Relaxed structures from a DFT study of interstitial O in amorphous In-Ga-Zn oxide (In:Ga:Zn = 4:1:1)

They can include metastable forms and reference structures, such as a clean host or a free molecule. Learned potentials proposed many of the starting structures, and made any amorphous part.

A periodic cell (Ga12In48O103Zn12), relaxed in r2SCAN:
175
Lattice="13.0452 0 0 0 13.0452 0 0 0 13.0452" pbc="T T T"
O 3.307 8.407 0.153
O 9.607 2.429 0.318
O 9.88 5.401 0.336
Ga 2.488 12.703 0.269
In 12.666 11.468 0.43
O 5.37 5.983 0.468
O 0.857 9.697 0.47
O 7.002 3.414 0.628
O 12.373 4.277 0.577
O 7.657 7.988 0.552
O 0.351 6.826 0.663
O 8.588 11.108 0.73
O 6.089 9.951 0.796
In 6.601 12.092 0.78
O 2.543 1.414 0.87
O 10.92 8.247 1.061
Zn 10.648 0.929 1.222
In 4.131 10.118 1.29
O 12.604 1.611 1.431
O 2.263 4.391 1.384
In 4.344 4.4 1.474
In 8.775 4.096 1.59
In 11.493 6.157 1.568
O 7.494 0.783 1.696
O 4.627 12.176 1.699
In 1.722 8.034 1.787
O 1.569 12.129 1.847
Zn 6.52 6.811 1.863
In 8.019 9.568 2.001
Ga 12.382 3.32 2.224
O 11.971 11.088 2.391
Ga 6.458 2.079 2.562
O 4.747 2.71 2.64
In 1.383 1.034 2.686
O 10.616 3.675 2.652
O 7.974 5.713 2.697
O 3.051 9.433 2.852
O 12.885 5.231 3.03
O 2.514 6.55 2.985
In 11.377 9.073 2.97
Zn 1.036 10.684 2.965
O 10.133 0.645 3.07
Ga 1.659 4.836 3.088
O 5.312 5.482 3.224
O 7.083 11.195 3.196
O 6.955 8.204 3.259
O 0.392 8.8 3.298
O 7.734 3.231 3.363
O 10.818 6.922 3.435
O 0.745 2.91 3.45
O 9.379 9.268 3.589
In 4.55 12.697 3.635
In 8.252 12.877 3.684
O 6.184 0.84 4.053
In 8.789 7.109 4.077
In 11.413 12.249 4.109
Ga 6.787 4.749 4.155
O 0.154 0.204 4.276
O 2.978 0.848 4.301
In 9.735 2.843 4.318
In 3.909 6.39 4.51
Zn 3.896 2.819 4.592
O 2.736 4.468 4.573
In 6.278 9.678 4.579
Ga 3.283 9.534 4.721
In 11.942 5.771 4.832
O 1.768 10.806 4.847
O 4.557 10.976 4.831
O 11.653 10.149 5.025
O 4.778 8.256 5.112
Zn 0.012 2.366 5.222
O 9.595 12.025 5.197
O 8.455 1.417 5.267
O 10.176 4.72 5.33
O 5.801 3.545 5.383
O 7.442 5.99 5.377
In 0.452 9.128 5.51
O 11.175 2.138 5.648
O 2.358 8.236 5.708
In 9.617 9.94 5.657
In 1.629 12.721 5.701
In 6.556 1.619 6.034
O 12.508 7.376 6.019
O 9.476 7.796 6.027
O 0.028 4.364 6.085
O 7.563 10.102 6.12
O 0.924 1.41 6.67
O 3.492 2.875 6.677
In 2.043 4.463 6.712
O 3.901 5.729 6.684
O 6.156 12.667 6.662
In 9.792 0.844 6.759
Zn 4.505 11.737 6.779
In 11.015 3.88 7.094
In 8.282 6.47 7.226
O 11.602 12.919 7.164
In 3.935 7.803 7.256
O 0.667 10.447 7.337
Ga 7.381 11.466 7.312
In 5.222 4.15 7.419
O 2.883 12.557 7.438
In 11.13 7.861 7.45
O 4.252 9.963 7.493
O 9.37 2.707 7.748
Zn 2.738 1.528 7.84
O 6.535 2.482 7.934
O 10.306 5.803 7.949
O 9.974 9.656 7.962
O 8.755 12.52 8.007
Ga 12.728 1.077 8.108
O 12.497 10.043 8.074
O 7.025 5.164 8.4
O 5.644 7.661 8.436
O 12.122 2.793 8.468
In 2.488 10.263 8.559
In 10.949 11.539 8.58
O 2.453 8.09 8.739
O 1.833 4.722 8.866
O 7.134 10.491 8.932
O 8.277 7.607 9.037
O 12.324 7.513 9.099
O 1.317 1.467 9.215
In 8.336 3.639 9.233
O 4.26 2.912 9.262
Zn 5.423 9.421 9.276
Ga 8.668 9.393 9.416
Ga 5.78 1.93 9.551
O 5.898 0.129 9.655
In 1.24 6.682 9.708
Ga 6.597 6.7 9.746
O 12.149 12.97 9.716
In 11.034 6.001 9.945
In 0.345 3.328 9.993
Zn 12.753 9.45 9.977
O 9.582 11.105 10.129
In 7.815 12.345 10.08
O 3.939 10.337 10.224
O 1.268 10.848 10.179
O 9.95 4.263 10.441
O 5.089 5.608 10.522
In 1.228 12.893 10.452
In 3.37 4.198 10.612
O 6.985 2.868 10.709
O 12.84 5.233 10.797
O 8.938 0.686 11.14
O 0.867 8.279 11.087
O 5.832 8.272 11.1
In 4.76 12.094 11.119
Zn 10.968 0.651 11.19
O 7.657 5.931 11.181
O 3.184 0.399 11.4
O 2.544 6.011 11.438
O 8.566 9.131 11.368
O 12.131 2.224 11.48
O 10.824 7.327 11.47
O 6.665 11.237 11.647
O 1.664 3.273 11.656
In 2.271 9.679 11.74
O 11.813 10.197 11.719
In 6.314 4.565 12.007
In 4.345 7.047 11.98
In 10.846 3.716 12.23
Ga 6.867 9.341 12.209
In 9.857 10.809 12.185
In 8.996 7.097 12.322
O 4.436 3.585 12.439
O 5.821 0.661 12.54
In 7.737 1.7 12.546
O 0.774 12.881 12.452
In 12.362 8.323 12.566
Zn 4.118 1.72 12.69
In 1.112 5.079 12.738
O 3.361 11.188 12.712
Zn 0.639 1.897 12.803
O 10.947 12.594 12.88

A periodic cell (Ga12In48O103Zn12), relaxed in HSE06:
175
Lattice="13.0452 0 0 0 13.0452 0 0 0 13.0452" pbc="T T T"
O 3.308 8.416 0.149
Ga 2.46 12.703 0.249
O 9.613 2.429 0.31
O 9.89 5.401 0.354
In 12.659 11.457 0.421
O 5.376 5.981 0.479
O 0.854 9.696 0.463
O 7.04 3.435 0.596
O 12.381 4.283 0.58
O 7.687 7.998 0.554
O 0.371 6.823 0.663
O 8.57 11.083 0.699
O 6.093 9.95 0.795
In 6.606 12.093 0.774
O 2.532 1.402 0.866
O 10.964 8.225 1.074
Zn 10.645 0.927 1.22
In 4.14 10.122 1.282
O 12.601 1.62 1.422
O 2.287 4.42 1.389
In 4.362 4.397 1.47
In 8.784 4.095 1.594
In 11.508 6.16 1.569
O 7.49 0.776 1.71
O 4.659 12.154 1.719
In 1.726 8.039 1.788
O 1.546 12.134 1.829
Zn 6.545 6.813 1.862
In 8.02 9.572 2.006
Ga 12.377 3.32 2.227
O 11.969 11.066 2.378
Ga 6.469 2.059 2.593
O 4.772 2.716 2.628
In 1.361 1.027 2.674
O 10.606 3.635 2.66
O 7.979 5.705 2.705
O 3.055 9.439 2.834
O 12.882 5.22 3.037
O 2.498 6.569 3.008
In 11.386 9.058 2.97
Zn 1.023 10.687 2.955
O 10.129 0.593 3.057
Ga 1.661 4.851 3.085
O 5.309 5.476 3.238
O 7.112 11.178 3.211
O 6.969 8.208 3.268
O 0.393 8.795 3.294
O 0.733 2.894 3.447
O 7.735 3.233 3.369
O 10.819 6.902 3.436
O 9.392 9.248 3.574
In 4.544 12.69 3.636
In 8.262 12.862 3.689
O 6.179 0.823 4.067
In 8.797 7.102 4.077
In 11.403 12.224 4.089
Ga 6.784 4.747 4.161
O 0.142 0.171 4.253
O 2.97 0.833 4.276
In 9.729 2.863 4.343
In 3.908 6.387 4.505
Zn 3.894 2.837 4.59
O 2.727 4.474 4.569
In 6.277 9.671 4.579
Ga 3.275 9.529 4.704
In 11.952 5.776 4.836
O 1.757 10.795 4.837
O 4.556 10.965 4.816
O 11.648 10.137 5.015
O 4.769 8.253 5.098
Zn 0.002 2.384 5.231
O 9.6 12.009 5.19
O 8.456 1.416 5.268
O 10.207 4.718 5.344
O 5.793 3.529 5.388
O 7.475 5.968 5.379
In 0.451 9.124 5.503
In 9.613 9.931 5.638
O 11.161 2.149 5.658
O 2.356 8.252 5.712
In 1.618 12.712 5.661
In 6.556 1.603 6.034
O 12.487 7.389 6.014
O 9.472 7.797 6.029
O 0.044 4.378 6.09
O 7.564 10.111 6.107
O 0.885 1.37 6.658
O 3.461 2.886 6.687
In 2.049 4.485 6.721
O 3.906 5.73 6.672
O 6.142 12.661 6.673
In 9.777 0.866 6.774
Zn 4.49 11.72 6.772
In 11.022 3.886 7.106
In 8.29 6.469 7.228
In 3.927 7.801 7.248
O 11.56 12.938 7.19
Ga 7.381 11.468 7.304
In 5.214 4.134 7.424
O 0.646 10.406 7.363
O 2.865 12.561 7.378
In 11.126 7.863 7.456
O 4.221 9.956 7.501
Zn 2.677 1.497 7.771
O 9.383 2.725 7.775
O 6.537 2.477 7.91
O 10.304 5.809 7.966
O 9.972 9.656 7.963
O 8.736 12.535 8.004
Ga 12.708 1.078 8.119
O 12.495 10.056 8.093
O 7.032 5.168 8.399
O 12.145 2.811 8.465
O 5.599 7.657 8.461
In 2.472 10.219 8.572
In 10.935 11.54 8.574
O 2.442 8.069 8.725
O 1.836 4.738 8.867
O 7.129 10.501 8.925
O 8.242 7.623 9.013
O 12.323 7.507 9.095
O 1.312 1.458 9.21
In 8.357 3.681 9.245
O 4.333 3.012 9.266
Zn 5.412 9.422 9.289
Ga 8.655 9.399 9.405
Ga 5.808 1.96 9.542
O 5.898 0.162 9.685
In 1.244 6.683 9.72
Ga 6.59 6.71 9.748
O 12.146 12.966 9.715
In 0.361 3.337 9.992
In 11.058 6.005 9.954
Zn 12.75 9.449 9.99
O 9.575 11.117 10.119
In 7.803 12.35 10.079
O 3.927 10.347 10.231
O 1.277 10.85 10.181
In 1.222 12.887 10.442
O 9.965 4.286 10.459
In 3.385 4.22 10.626
O 5.099 5.628 10.557
O 7.017 2.885 10.699
O 12.861 5.239 10.79
O 0.873 8.285 11.089
O 5.833 8.28 11.121
In 4.754 12.099 11.117
O 8.922 0.666 11.16
Zn 10.969 0.653 11.195
O 7.661 5.944 11.181
O 3.177 0.386 11.403
O 2.557 6.017 11.449
O 8.569 9.137 11.354
O 12.129 2.243 11.473
O 10.829 7.313 11.484
O 1.672 3.289 11.648
O 6.649 11.243 11.638
O 11.797 10.179 11.733
In 2.267 9.687 11.754
In 6.325 4.573 12.002
In 4.358 7.053 12.002
In 10.848 3.719 12.243
Ga 6.881 9.352 12.21
In 9.851 10.817 12.167
In 9 7.091 12.319
O 4.452 3.583 12.442
O 0.757 12.874 12.432
In 7.738 1.709 12.544
O 5.834 0.665 12.557
In 12.372 8.314 12.568
Zn 4.122 1.715 12.702
In 1.125 5.08 12.742
O 3.355 11.193 12.723
Zn 0.63 1.897 12.793
O 10.949 12.579 12.877

A periodic cell (Ga12In48O103Zn12, charge -1, net moment 1 μB), relaxed in r2SCAN:
175
Lattice="13.0452 0 0 0 13.0452 0 0 0 13.0452" pbc="T T T"
O 3.305 8.42 0.109
O 9.652 2.452 0.295
O 9.943 5.421 0.301
Ga 2.515 12.704 0.314
O 0.868 9.68 0.442
In 12.664 11.469 0.433
O 5.371 6.004 0.468
O 7.683 7.991 0.535
O 7.044 3.435 0.6
O 0.354 6.815 0.635
O 12.413 4.22 0.681
O 8.589 11.135 0.742
O 6.099 9.957 0.787
In 6.608 12.11 0.787
O 2.54 1.416 0.908
O 10.928 8.196 1.029
Zn 10.646 0.946 1.222
In 4.142 10.128 1.276
O 2.259 4.356 1.396
O 12.617 1.556 1.496
In 4.341 4.434 1.484
In 8.813 4.109 1.557
In 11.53 6.121 1.591
O 7.516 0.802 1.692
O 4.627 12.187 1.701
Zn 6.544 6.817 1.847
In 1.726 8.033 1.759
O 1.612 12.114 1.88
In 8.035 9.563 1.984
Ga 12.38 3.262 2.291
O 11.97 11.06 2.375
Ga 6.466 2.083 2.558
O 4.767 2.729 2.607
O 10.613 3.661 2.672
O 7.994 5.715 2.671
In 1.397 0.996 2.773
O 3.125 9.341 2.814
O 2.541 6.532 2.924
Zn 0.984 10.668 2.932
In 11.389 9.035 2.957
O 10.131 0.618 3.062
Ga 1.657 4.838 3.091
O 12.899 5.244 3.09
O 5.311 5.5 3.227
O 6.972 8.201 3.246
O 7.099 11.189 3.165
O 0.401 8.781 3.284
O 7.732 3.247 3.357
O 10.824 6.91 3.428
O 0.733 2.884 3.51
O 9.397 9.256 3.566
In 4.49 12.732 3.636
In 8.243 12.876 3.678
O 6.178 0.833 4.034
Ga 6.769 4.744 4.15
In 8.798 7.091 4.079
In 11.385 12.226 4.092
O 0.152 0.121 4.327
O 2.987 0.924 4.314
In 9.716 2.872 4.344
In 3.885 6.406 4.502
In 6.277 9.687 4.541
Zn 3.848 2.813 4.601
O 2.725 4.492 4.581
Ga 3.294 9.522 4.671
O 1.822 10.793 4.718
O 4.564 10.976 4.787
In 11.947 5.807 4.875
O 11.658 10.171 5.011
O 4.795 8.255 5.103
O 9.568 12.006 5.198
O 8.448 1.421 5.252
Zn 0.015 2.337 5.274
O 10.189 4.731 5.333
O 5.764 3.541 5.378
O 7.44 5.975 5.367
In 0.473 9.177 5.547
In 9.612 9.901 5.641
O 11.166 2.136 5.654
O 2.369 8.213 5.66
In 1.418 12.495 5.896
In 6.544 1.622 6.016
O 12.467 7.457 5.997
O 9.516 7.764 6.019
O 0.02 4.366 6.123
O 7.547 10.082 6.093
O 6.173 12.666 6.629
In 9.78 0.827 6.746
O 0.871 1.328 6.708
O 3.439 2.921 6.699
In 2.022 4.516 6.747
O 3.874 5.753 6.701
Zn 4.512 11.751 6.726
In 10.999 3.885 7.113
O 0.903 10.653 7.124
In 8.274 6.492 7.221
In 3.956 7.847 7.22
O 11.582 12.898 7.171
Ga 7.382 11.448 7.282
In 5.198 4.159 7.429
O 2.936 12.6 7.434
O 4.281 9.993 7.475
In 11.198 7.916 7.552
O 9.357 2.685 7.73
Zn 2.687 1.512 7.759
O 6.53 2.484 7.915
O 9.833 9.65 7.887
O 10.155 5.731 7.974
O 8.73 12.521 7.994
Ga 12.684 1.063 8.165
O 12.294 9.803 8.331
O 6.984 5.181 8.394
O 5.622 7.673 8.441
O 12.095 2.791 8.506
In 2.486 10.33 8.517
In 10.953 11.459 8.521
O 2.496 8.166 8.714
O 12.448 6.892 8.849
O 1.809 4.739 8.932
O 7.112 10.51 8.923
O 8.234 7.624 9.038
O 1.326 1.512 9.215
In 8.319 3.663 9.189
O 4.304 2.994 9.262
Zn 5.404 9.443 9.259
Ga 8.635 9.4 9.412
Ga 5.782 1.954 9.545
O 5.894 0.155 9.654
Ga 6.59 6.723 9.746
In 1.301 6.763 9.657
O 12.168 12.934 9.715
In 11.002 5.881 9.938
In 0.349 3.329 10.023
In 7.812 12.352 10.044
Zn 12.762 9.822 10.147
O 9.594 11.094 10.098
O 3.941 10.369 10.211
O 1.341 10.958 10.201
O 9.883 4.19 10.473
O 5.076 5.63 10.538
In 1.274 12.992 10.5
In 3.362 4.217 10.626
O 6.996 2.873 10.699
O 0.786 8.366 10.986
O 12.614 5.017 11.071
O 5.82 8.292 11.094
In 4.769 12.119 11.122
O 8.949 0.63 11.165
Zn 10.984 0.638 11.187
O 7.655 5.968 11.188
O 10.811 7.42 11.289
O 3.214 0.444 11.427
O 2.49 6.048 11.421
O 8.558 9.164 11.369
O 12.19 2.149 11.516
O 6.671 11.256 11.642
O 1.698 3.261 11.671
In 2.29 9.687 11.715
O 11.787 10.238 11.828
In 6.33 4.578 11.999
In 4.343 7.052 11.974
In 10.958 3.732 12.21
Ga 6.864 9.35 12.199
In 9.814 10.886 12.168
In 9.047 7.126 12.297
In 7.769 1.719 12.531
O 4.446 3.612 12.45
In 12.344 8.286 12.519
O 0.805 12.867 12.488
O 5.837 0.684 12.555
Zn 4.13 1.747 12.734
O 3.373 11.201 12.704
In 1.101 5.042 12.755
Zn 0.665 1.884 12.876
O 10.951 12.613 12.891

A periodic cell (Ga12In48O103Zn12, charge -1, net moment 1 μB), relaxed in HSE06:
175
Lattice="13.0452 0 0 0 13.0452 0 0 0 13.0452" pbc="T T T"
O 3.311 8.435 0.101
O 9.669 2.455 0.284
O 9.959 5.424 0.323
Ga 2.492 12.704 0.312
O 0.869 9.686 0.428
In 12.65 11.45 0.42
O 5.379 6.009 0.473
O 7.714 8.004 0.535
O 7.096 3.462 0.559
O 0.376 6.815 0.633
O 12.425 4.225 0.692
O 8.574 11.109 0.707
O 6.107 9.958 0.783
In 6.619 12.117 0.773
O 2.524 1.412 0.899
O 10.98 8.18 1.048
Zn 10.648 0.946 1.216
In 4.157 10.138 1.269
O 2.282 4.388 1.4
O 12.618 1.555 1.5
In 4.36 4.441 1.474
In 8.831 4.111 1.562
In 11.552 6.126 1.594
O 7.523 0.8 1.691
In 1.732 8.055 1.749
O 4.668 12.173 1.711
Zn 6.566 6.824 1.845
O 1.627 12.124 1.893
In 8.04 9.57 1.986
Ga 12.378 3.253 2.299
O 11.976 11.036 2.359
Ga 6.489 2.071 2.573
O 4.812 2.747 2.563
O 10.606 3.62 2.687
O 7.998 5.711 2.674
In 1.391 0.987 2.793
O 3.125 9.363 2.796
O 2.534 6.565 2.929
O 10.128 0.555 3.04
In 11.398 9.021 2.959
Zn 0.978 10.691 2.953
Ga 1.665 4.877 3.081
O 12.901 5.233 3.101
O 5.303 5.507 3.243
O 7.133 11.177 3.174
O 6.987 8.211 3.251
O 0.404 8.778 3.273
O 7.738 3.255 3.363
O 10.828 6.889 3.435
O 0.704 2.854 3.528
O 9.409 9.242 3.554
In 4.489 12.742 3.624
In 8.254 12.866 3.679
O 6.189 0.819 4.032
Ga 6.762 4.747 4.149
In 8.804 7.09 4.075
In 11.37 12.193 4.06
O 3.028 0.983 4.242
O 0.154 0.028 4.321
In 9.706 2.895 4.374
In 3.876 6.421 4.499
In 6.28 9.694 4.536
Zn 3.84 2.835 4.585
O 2.714 4.513 4.573
Ga 3.299 9.515 4.654
O 1.813 10.754 4.749
O 4.563 10.979 4.759
In 11.95 5.794 4.882
O 11.658 10.141 5.003
O 4.8 8.266 5.09
O 9.58 11.995 5.193
O 8.448 1.419 5.253
Zn 0.006 2.362 5.306
O 5.75 3.525 5.372
O 10.213 4.722 5.359
O 7.478 5.953 5.365
In 0.483 9.12 5.508
O 2.385 8.178 5.63
In 9.607 9.897 5.63
O 11.149 2.138 5.667
In 6.539 1.607 6.006
O 12.464 7.436 6.009
O 9.519 7.766 6.02
In 1.277 12.39 5.961
O 0.033 4.368 6.139
O 7.547 10.106 6.077
O 6.131 12.665 6.64
O 0.812 1.267 6.707
O 3.4 2.926 6.713
O 3.883 5.75 6.692
Zn 4.468 11.738 6.697
In 9.765 0.835 6.754
In 2.03 4.536 6.756
In 10.999 3.88 7.134
In 8.301 6.476 7.216
In 3.95 7.843 7.214
O 0.855 10.559 7.15
O 11.546 12.904 7.209
Ga 7.359 11.459 7.276
In 5.192 4.144 7.421
O 2.868 12.555 7.394
O 4.247 9.984 7.468
In 11.205 7.94 7.551
Zn 2.62 1.47 7.682
O 9.365 2.687 7.762
O 6.518 2.479 7.882
O 9.829 9.651 7.887
O 10.166 5.724 7.994
O 8.697 12.538 7.987
Ga 12.657 1.065 8.2
O 12.28 9.835 8.345
O 6.997 5.18 8.386
O 12.11 2.807 8.518
O 5.577 7.672 8.467
In 2.476 10.302 8.526
In 10.926 11.463 8.533
O 2.477 8.154 8.69
O 1.801 4.765 8.932
O 12.434 6.952 8.881
O 7.098 10.52 8.914
O 8.203 7.633 9.005
O 1.318 1.502 9.213
In 8.345 3.698 9.204
O 4.36 3.076 9.268
Zn 5.389 9.442 9.273
Ga 8.61 9.403 9.393
Ga 5.803 1.984 9.53
O 5.891 0.186 9.677
Ga 6.585 6.723 9.734
In 1.299 6.771 9.663
O 12.164 12.934 9.728
In 11.024 5.891 9.949
In 0.367 3.335 10.028
In 7.796 12.364 10.042
O 9.572 11.109 10.091
Zn 12.775 9.826 10.161
O 3.931 10.385 10.215
O 1.352 10.966 10.197
O 9.901 4.216 10.49
In 1.277 12.993 10.503
In 3.377 4.241 10.634
O 5.087 5.65 10.563
O 7.022 2.89 10.681
O 0.804 8.375 10.994
O 12.63 5.019 11.069
O 5.819 8.304 11.113
In 4.764 12.13 11.121
O 8.934 0.622 11.175
Zn 10.985 0.647 11.202
O 7.657 5.979 11.181
O 10.813 7.396 11.323
O 8.557 9.165 11.345
O 3.208 0.436 11.43
O 2.503 6.057 11.424
O 12.199 2.164 11.522
O 6.657 11.266 11.632
O 1.713 3.284 11.662
In 2.293 9.704 11.726
O 11.769 10.217 11.834
In 6.34 4.585 11.988
In 4.356 7.062 11.989
In 9.808 10.886 12.148
In 10.972 3.742 12.219
Ga 6.876 9.363 12.197
In 9.041 7.113 12.294
O 4.463 3.616 12.447
In 7.777 1.733 12.525
In 12.355 8.277 12.52
O 0.793 12.847 12.483
O 5.852 0.694 12.563
Zn 4.133 1.748 12.749
O 3.373 11.212 12.715
In 1.114 5.046 12.755
Zn 0.666 1.88 12.885
O 10.949 12.594 12.886

A periodic cell (Ga12In48O102Zn12), relaxed in r2SCAN:
174
Lattice="13.0452 0 0 0 13.0452 0 0 0 13.0452" pbc="T T T"
O 3.266 8.406 0.139
O 9.586 2.471 0.323
O 9.87 5.442 0.301
Ga 2.508 12.685 0.368
O 5.373 6.002 0.452
O 7.662 8.021 0.538
O 0.843 9.717 0.473
In 12.58 11.488 0.463
O 7.008 3.447 0.614
O 12.352 4.303 0.581
O 0.324 6.88 0.597
O 6.057 9.958 0.787
O 8.546 11.163 0.753
In 6.576 12.111 0.77
O 2.544 1.429 0.909
O 10.923 8.255 1.037
Zn 10.622 0.998 1.268
In 4.095 10.104 1.293
O 2.274 4.437 1.406
O 12.598 1.657 1.473
In 4.355 4.409 1.465
In 11.488 6.215 1.525
In 8.782 4.131 1.585
O 7.484 0.798 1.698
O 4.599 12.193 1.673
Zn 6.516 6.849 1.831
In 1.638 8.077 1.806
In 7.994 9.604 2.003
O 1.659 12.159 1.991
Ga 12.373 3.373 2.242
O 11.962 11.141 2.443
Ga 6.464 2.095 2.564
O 4.753 2.723 2.63
In 1.368 1.087 2.706
O 10.602 3.684 2.67
O 7.947 5.737 2.683
O 2.987 9.478 2.87
O 12.879 5.268 2.995
O 2.45 6.606 3.04
In 11.364 9.091 2.967
Zn 0.988 10.723 3.035
O 10.104 0.702 3.117
Ga 1.656 4.865 3.108
O 5.293 5.504 3.201
O 7.037 11.215 3.213
O 6.921 8.232 3.254
O 7.741 3.248 3.353
O 10.773 6.923 3.41
O 0.357 8.855 3.352
O 0.739 2.965 3.478
O 9.367 9.3 3.588
In 4.54 12.729 3.606
In 8.219 12.893 3.71
O 6.175 0.867 4.056
Ga 6.785 4.767 4.111
In 8.755 7.145 4.056
In 11.401 12.303 4.152
O 0.13 0.3 4.316
O 3.005 0.909 4.334
In 9.733 2.796 4.322
In 3.909 6.407 4.498
Zn 3.91 2.836 4.587
O 2.75 4.474 4.579
In 6.212 9.694 4.577
Ga 3.182 9.575 4.74
In 11.915 5.758 4.787
O 4.48 11.005 4.803
O 11.612 10.229 5.049
O 1.668 10.879 4.975
O 4.681 8.294 5.107
Zn 13.025 2.385 5.24
O 9.569 12.057 5.223
O 8.441 1.421 5.311
O 5.797 3.567 5.342
O 10.178 4.691 5.328
O 7.385 6.011 5.357
O 11.155 2.099 5.698
In 0.344 9.25 5.694
In 9.597 9.976 5.678
In 1.655 12.854 5.705
O 2.251 8.366 5.812
O 12.412 7.417 5.917
O 9.372 7.829 6.015
In 6.546 1.639 6.058
O 0.005 4.386 6.092
O 7.524 10.137 6.104
O 6.053 12.696 6.614
O 0.947 1.5 6.713
O 3.531 2.922 6.741
In 2.022 4.433 6.706
O 3.84 5.793 6.68
Zn 4.429 11.763 6.718
In 9.788 0.789 6.821
In 10.97 3.853 7.102
In 8.161 6.538 7.215
O 11.623 12.871 7.243
In 5.245 4.255 7.314
In 3.805 7.866 7.29
Ga 7.287 11.507 7.287
In 11.035 7.694 7.38
O 4.197 10 7.47
O 2.813 12.539 7.507
O 9.325 2.696 7.772
O 0.153 10.196 7.78
O 6.43 2.559 7.936
O 10.201 9.613 7.946
Zn 2.824 1.624 8.041
O 10.178 5.767 7.963
O 8.543 12.647 7.981
Ga 12.742 1.087 8.128
O 6.968 5.212 8.388
O 5.55 7.682 8.438
O 12.096 2.792 8.493
In 2.505 10.512 8.555
In 11.406 11.305 8.643
O 2.289 8.171 8.768
O 1.869 4.647 8.889
O 12.418 7.272 8.887
O 7.157 10.489 8.902
O 8.229 7.696 8.996
In 8.305 3.693 9.222
O 1.287 1.461 9.263
Zn 0.275 9.015 9.277
Zn 5.432 9.469 9.253
O 4.097 2.639 9.418
Ga 8.748 9.451 9.403
O 5.905 0.117 9.644
Ga 5.761 1.915 9.559
In 1.295 6.536 9.762
Ga 6.549 6.766 9.761
O 12.198 12.944 9.781
In 11.04 5.965 9.927
In 0.327 3.294 10.035
O 9.678 11.116 10.014
In 7.842 12.351 10.015
O 3.964 10.388 10.191
O 1.289 10.9 10.204
O 9.937 4.257 10.443
O 5.065 5.593 10.516
In 1.226 12.926 10.567
O 6.972 2.881 10.692
In 3.378 4.132 10.65
O 12.829 5.209 10.821
O 0.803 8.273 11.003
O 7.652 5.97 11.144
O 5.823 8.269 11.093
In 4.761 12.116 11.128
O 8.925 0.624 11.19
Zn 10.963 0.648 11.201
O 10.791 7.398 11.337
O 8.559 9.198 11.354
O 3.174 0.401 11.46
O 12.122 2.219 11.504
O 2.551 5.977 11.458
O 6.671 11.252 11.634
O 1.645 3.273 11.707
In 2.185 9.695 11.754
O 11.706 10.328 11.949
In 6.326 4.589 11.997
In 4.327 7.059 11.986
In 10.839 3.726 12.234
Ga 6.855 9.37 12.191
In 9.773 10.958 12.156
In 9.003 7.153 12.285
O 5.815 0.68 12.538
In 7.729 1.709 12.55
O 4.45 3.586 12.46
In 12.303 8.413 12.455
O 0.778 12.882 12.571
Zn 4.101 1.722 12.707
O 3.335 11.175 12.716
In 1.102 5.092 12.777
Zn 0.635 1.899 12.851
O 10.9 12.708 12.934
